Relaxed crystal structures

Sc2GeO5 (C2/c), relaxed in r2SCAN+rVV10:
{"group": "C2/c", "cell": {"a": 13.952, "b": 6.509, "c": 10.094, "beta": 120.53}, "sites": [["Sc", "8f", 0.5467, 0.7532, 0.4936], ["Sc", "8f", 0.138, 0.3794, 0.8469], ["Ge", "8f", 0.3171, 0.6018, 0.1879], ["O", "8f", 0.4252, 0.5323, 0.3696], ["O", "8f", 0.3696, 0.8067, 0.1316], ["O", "8f", 0.1977, 0.6655, 0.1927], ["O", "8f", 0.2977, 0.4109, 0.0568], ["O", "8f", 0.0113, 0.4032, 0.8902]]}

Li2PbGeS4 (I-42m), relaxed in r2SCAN+rVV10:
{"group": "I-42m", "cell": {"a": 6.508, "c": 7.777}, "sites": [["Li", "4d", 0, 0.5, 0.25], ["Pb", "2a", 0, 0, 0], ["Ge", "2b", 0, 0, 0.5], ["S", "8i", 0.1976, 0.1976, 0.3376]]}
